Relaxed structures from a DFT study of SiBr4 adsorbed on bare Ir(111)

They can include metastable forms and reference structures, such as a clean host or a free molecule. Learned potentials proposed many of the starting structures, and made any amorphous part.

A slab (Br4Ir64Si), relaxed in r2SCAN+rVV10 with the first 32 atoms held:
69
Lattice="10.8437 0 0 -5.4218 9.3909 0 0 0 28" pbc="T T F"
Ir 0 1.565 5
Ir 2.711 1.565 5
Ir 5.422 1.565 5
Ir 8.133 1.565 5
Ir -1.355 3.913 5
Ir 1.355 3.913 5
Ir 4.066 3.913 5
Ir 6.777 3.913 5
Ir -2.711 6.261 5
Ir 0 6.261 5
Ir 2.711 6.261 5
Ir 5.422 6.261 5
Ir -4.066 8.608 5
Ir -1.355 8.608 5
Ir 1.355 8.608 5
Ir 4.066 8.608 5
Ir 1.355 0.783 7.213
Ir 4.066 0.783 7.213
Ir 6.777 0.783 7.213
Ir 9.488 0.783 7.213
Ir 0 3.13 7.213
Ir 2.711 3.13 7.213
Ir 5.422 3.13 7.213
Ir 8.133 3.13 7.213
Ir -1.355 5.478 7.213
Ir 1.355 5.478 7.213
Ir 4.066 5.478 7.213
Ir 6.777 5.478 7.213
Ir -2.711 7.826 7.213
Ir 0 7.826 7.213
Ir 2.711 7.826 7.213
Ir 5.422 7.826 7.213
Ir 0.012 0.017 9.408
Ir 2.716 0.019 9.411
Ir 5.421 0.019 9.413
Ir 8.137 0.003 9.385
Ir -1.349 2.346 9.388
Ir 1.361 2.349 9.424
Ir 4.07 2.348 9.426
Ir 6.78 2.345 9.389
Ir -0.009 4.695 9.385
Ir 2.718 4.681 9.387
Ir 5.441 4.691 9.383
Ir 8.139 4.676 9.442
Ir -4.062 7.038 9.391
Ir -1.35 7.043 9.389
Ir 1.362 7.034 9.381
Ir 4.071 7.034 9.38
Ir 8.141 1.513 11.534
Ir -0.018 1.534 11.6
Ir 2.717 1.52 11.641
Ir 5.454 1.537 11.601
Ir -1.345 3.929 11.602
Ir 6.773 3.926 11.598
Ir 1.345 3.958 11.598
Ir 4.074 3.961 11.599
Ir -2.712 6.281 11.567
Ir -0.013 6.282 11.553
Ir 2.711 6.3 11.578
Ir 5.431 6.279 11.557
Ir -4.063 8.588 11.558
Ir -1.347 8.59 11.561
Ir 1.361 8.579 11.556
Ir 4.073 8.579 11.552
Si 2.704 3.946 13.446
Br -0.906 2.601 13.763
Br 6.27 2.654 13.775
Br 2.706 1.718 14.255
Br 2.71 5.174 15.282

A slab (Br4Ir64Si), relaxed in rev-vdW-DF2 with the first 32 atoms held:
69
Lattice="10.9141 0 0 -5.4571 9.4519 0 0 0 28.182" pbc="T T F"
Ir 0 1.575 5.033
Ir 2.729 1.575 5.033
Ir 5.457 1.575 5.033
Ir 8.186 1.575 5.033
Ir -1.364 3.938 5.033
Ir 1.364 3.938 5.033
Ir 4.092 3.938 5.033
Ir 6.821 3.938 5.033
Ir -2.729 6.302 5.033
Ir 0 6.302 5.033
Ir 2.729 6.302 5.033
Ir 5.457 6.302 5.033
Ir -4.092 8.664 5.033
Ir -1.364 8.664 5.033
Ir 1.364 8.664 5.033
Ir 4.092 8.664 5.033
Ir 1.364 0.788 7.26
Ir 4.092 0.788 7.26
Ir 6.821 0.788 7.26
Ir 9.55 0.788 7.26
Ir 0 3.15 7.26
Ir 2.729 3.15 7.26
Ir 5.457 3.15 7.26
Ir 8.186 3.15 7.26
Ir -1.364 5.514 7.26
Ir 1.364 5.514 7.26
Ir 4.092 5.514 7.26
Ir 6.821 5.514 7.26
Ir -2.729 7.877 7.26
Ir 0 7.877 7.26
Ir 2.729 7.877 7.26
Ir 5.457 7.877 7.26
Ir 1.369 2.369 9.448
Ir 4.096 2.36 9.447
Ir 6.828 2.36 9.446
Ir 5.461 4.724 9.448
Ir -4.082 7.082 9.449
Ir -5.452 9.448 9.442
Ir 2.728 9.445 9.446
Ir -1.357 2.375 9.467
Ir -2.709 4.72 9.466
Ir 0.005 4.731 9.472
Ir 2.727 4.741 9.467
Ir -1.355 7.083 9.47
Ir 1.362 7.084 9.469
Ir 4.084 7.081 9.466
Ir -2.714 9.442 9.467
Ir -0.007 9.437 9.469
Ir 0.013 1.555 11.633
Ir 2.723 1.59 11.633
Ir 5.466 1.591 11.629
Ir 8.18 1.565 11.629
Ir 1.381 3.905 11.624
Ir 4.109 3.921 11.631
Ir 6.803 3.93 11.634
Ir -2.763 6.309 11.624
Ir 5.475 6.298 11.631
Ir -4.113 8.662 11.632
Ir 1.39 8.692 11.625
Ir 4.102 8.68 11.629
Ir -1.37 3.927 11.697
Ir 0.002 6.297 11.736
Ir 2.746 6.298 11.701
Ir -1.361 8.675 11.7
Si -0.008 6.308 14.101
Br -1.31 4.116 14.221
Br 2.549 6.324 14.222
Br -1.274 8.507 14.227
Br 0.004 6.294 16.408

A slab (Br4Ir64Si), relaxed in vdW-DF2 with the first 32 atoms held:
69
Lattice="11.2731 0 0 -5.6365 9.7628 0 0 0 29.1088" pbc="T T F"
Ir 0 1.627 5.198
Ir 2.818 1.627 5.198
Ir 5.637 1.627 5.198
Ir 8.455 1.627 5.198
Ir -1.409 4.068 5.198
Ir 1.409 4.068 5.198
Ir 4.227 4.068 5.198
Ir 7.045 4.068 5.198
Ir -2.818 6.509 5.198
Ir 0 6.509 5.198
Ir 2.818 6.509 5.198
Ir 5.637 6.509 5.198
Ir -4.227 8.949 5.198
Ir -1.409 8.949 5.198
Ir 1.409 8.949 5.198
Ir 4.227 8.949 5.198
Ir 1.409 0.814 7.499
Ir 4.227 0.814 7.499
Ir 7.045 0.814 7.499
Ir 9.864 0.814 7.499
Ir 0 3.254 7.499
Ir 2.818 3.254 7.499
Ir 5.637 3.254 7.499
Ir 8.455 3.254 7.499
Ir -1.409 5.695 7.499
Ir 1.409 5.695 7.499
Ir 4.227 5.695 7.499
Ir 7.045 5.695 7.499
Ir -2.818 8.136 7.499
Ir 0 8.136 7.499
Ir 2.818 8.136 7.499
Ir 5.637 8.136 7.499
Ir 0 0 9.746
Ir 7.046 2.437 9.746
Ir -2.809 4.885 9.744
Ir 2.81 9.754 9.746
Ir -1.403 2.45 9.753
Ir 1.409 2.452 9.758
Ir 4.229 2.467 9.789
Ir 0 4.898 9.766
Ir 2.817 4.884 9.761
Ir 5.634 4.882 9.76
Ir -1.402 7.322 9.778
Ir 1.411 7.3 9.792
Ir 4.221 7.315 9.765
Ir 7.029 7.306 9.79
Ir -0.017 9.745 9.774
Ir -2.808 9.754 9.769
Ir 0.002 1.623 12.016
Ir 2.793 1.642 12.011
Ir 5.66 1.628 12.006
Ir 8.457 1.622 12.016
Ir 1.387 4.05 12.015
Ir 4.237 4.01 12.049
Ir 7.092 4.031 11.997
Ir -1.411 4.056 12.014
Ir -2.836 6.49 11.999
Ir 2.779 6.541 12.016
Ir 5.687 6.531 12.046
Ir -4.254 8.967 12.007
Ir 1.434 8.975 12.009
Ir 4.225 8.988 12.01
Ir -1.424 8.979 12.079
Ir -0.005 6.497 12.234
Br 4.508 5.562 14.252
Si -0.289 6.688 14.534
Br -1.455 8.838 14.829
Br -1.705 5.194 15.574
Br 1.44 6.956 16.004

A slab (Br4Ir64Si), relaxed in rev-vdW-DF2 with the first 32 atoms held:
69
Lattice="10.9141 0 0 -5.4571 9.4519 0 0 0 28.182" pbc="T T F"
Ir 0 1.575 5.033
Ir 2.729 1.575 5.033
Ir 5.457 1.575 5.033
Ir 8.186 1.575 5.033
Ir -1.364 3.938 5.033
Ir 1.364 3.938 5.033
Ir 4.092 3.938 5.033
Ir 6.821 3.938 5.033
Ir -2.729 6.302 5.033
Ir 0 6.302 5.033
Ir 2.729 6.302 5.033
Ir 5.457 6.302 5.033
Ir -4.092 8.664 5.033
Ir -1.364 8.664 5.033
Ir 1.364 8.664 5.033
Ir 4.092 8.664 5.033
Ir 1.364 0.788 7.26
Ir 4.092 0.788 7.26
Ir 6.821 0.788 7.26
Ir 9.55 0.788 7.26
Ir 0 3.15 7.26
Ir 2.729 3.15 7.26
Ir 5.457 3.15 7.26
Ir 8.186 3.15 7.26
Ir -1.364 5.514 7.26
Ir 1.364 5.514 7.26
Ir 4.092 5.514 7.26
Ir 6.821 5.514 7.26
Ir -2.729 7.877 7.26
Ir 0 7.877 7.26
Ir 2.729 7.877 7.26
Ir 5.457 7.877 7.26
Ir 8.189 0.002 9.445
Ir -0.009 4.725 9.447
Ir 2.734 4.712 9.448
Ir 5.474 4.721 9.445
Ir -4.089 7.085 9.45
Ir -1.36 7.089 9.448
Ir 1.37 7.08 9.442
Ir 4.097 7.079 9.441
Ir 0.01 0.016 9.468
Ir 2.732 0.018 9.47
Ir 5.455 0.018 9.472
Ir -1.359 2.361 9.45
Ir 1.369 2.364 9.486
Ir 4.095 2.363 9.487
Ir 6.823 2.36 9.451
Ir 8.19 4.706 9.501
Ir 8.193 1.522 11.61
Ir -2.73 6.321 11.642
Ir -0.014 6.322 11.628
Ir 5.466 6.32 11.633
Ir -4.091 8.643 11.633
Ir -1.357 8.645 11.636
Ir 1.369 8.634 11.632
Ir 4.098 8.634 11.628
Ir -0.017 1.542 11.674
Ir 2.733 1.529 11.711
Ir 5.486 1.544 11.673
Ir -1.355 3.956 11.676
Ir 1.352 3.98 11.672
Ir 4.102 3.984 11.673
Ir 6.817 3.954 11.672
Ir 2.727 6.339 11.653
Si 2.72 3.995 13.536
Br -0.906 2.623 13.852
Br 6.31 2.668 13.861
Br 2.721 1.735 14.34
Br 2.725 5.219 15.397

A slab (Br4Ir64Si), relaxed in vdW-DF2 with the first 32 atoms held:
69
Lattice="11.2731 0 0 -5.6365 9.7628 0 0 0 29.1088" pbc="T T F"
Ir 0 1.627 5.198
Ir 2.818 1.627 5.198
Ir 5.637 1.627 5.198
Ir 8.455 1.627 5.198
Ir -1.409 4.068 5.198
Ir 1.409 4.068 5.198
Ir 4.227 4.068 5.198
Ir 7.045 4.068 5.198
Ir -2.818 6.509 5.198
Ir 0 6.509 5.198
Ir 2.818 6.509 5.198
Ir 5.637 6.509 5.198
Ir -4.227 8.949 5.198
Ir -1.409 8.949 5.198
Ir 1.409 8.949 5.198
Ir 4.227 8.949 5.198
Ir 1.409 0.814 7.499
Ir 4.227 0.814 7.499
Ir 7.045 0.814 7.499
Ir 9.864 0.814 7.499
Ir 0 3.254 7.499
Ir 2.818 3.254 7.499
Ir 5.637 3.254 7.499
Ir 8.455 3.254 7.499
Ir -1.409 5.695 7.499
Ir 1.409 5.695 7.499
Ir 4.227 5.695 7.499
Ir 7.045 5.695 7.499
Ir -2.818 8.136 7.499
Ir 0 8.136 7.499
Ir 2.818 8.136 7.499
Ir 5.637 8.136 7.499
Ir 8.458 0.004 9.744
Ir -1.407 7.32 9.749
Ir 1.411 7.313 9.74
Ir 4.23 7.311 9.741
Ir 0.012 0.027 9.781
Ir 2.82 0.023 9.777
Ir 5.631 0.029 9.784
Ir -1.405 2.442 9.755
Ir 1.412 2.447 9.794
Ir 4.228 2.447 9.796
Ir 7.045 2.44 9.755
Ir -0.013 4.876 9.756
Ir 2.821 4.863 9.755
Ir 5.652 4.871 9.756
Ir 8.456 4.855 9.826
Ir 7.046 7.315 9.752
Ir 8.461 1.554 11.973
Ir -2.82 6.534 12.023
Ir -0.013 6.531 12.005
Ir 5.642 6.529 12.01
Ir 2.814 6.567 12.017
Ir -4.224 8.921 12.012
Ir -1.403 8.924 12.014
Ir 1.411 8.916 12.007
Ir 4.236 8.915 12.004
Ir -0.026 1.588 12.058
Ir 2.823 1.557 12.082
Ir 5.671 1.588 12.057
Ir -1.397 4.088 12.062
Ir 1.405 4.126 12.082
Ir 4.225 4.131 12.084
Ir 7.038 4.086 12.059
Si 2.809 4.076 13.977
Br -0.915 2.752 14.363
Br 6.515 2.786 14.363
Br 2.81 1.831 14.894
Br 2.806 5.405 15.82
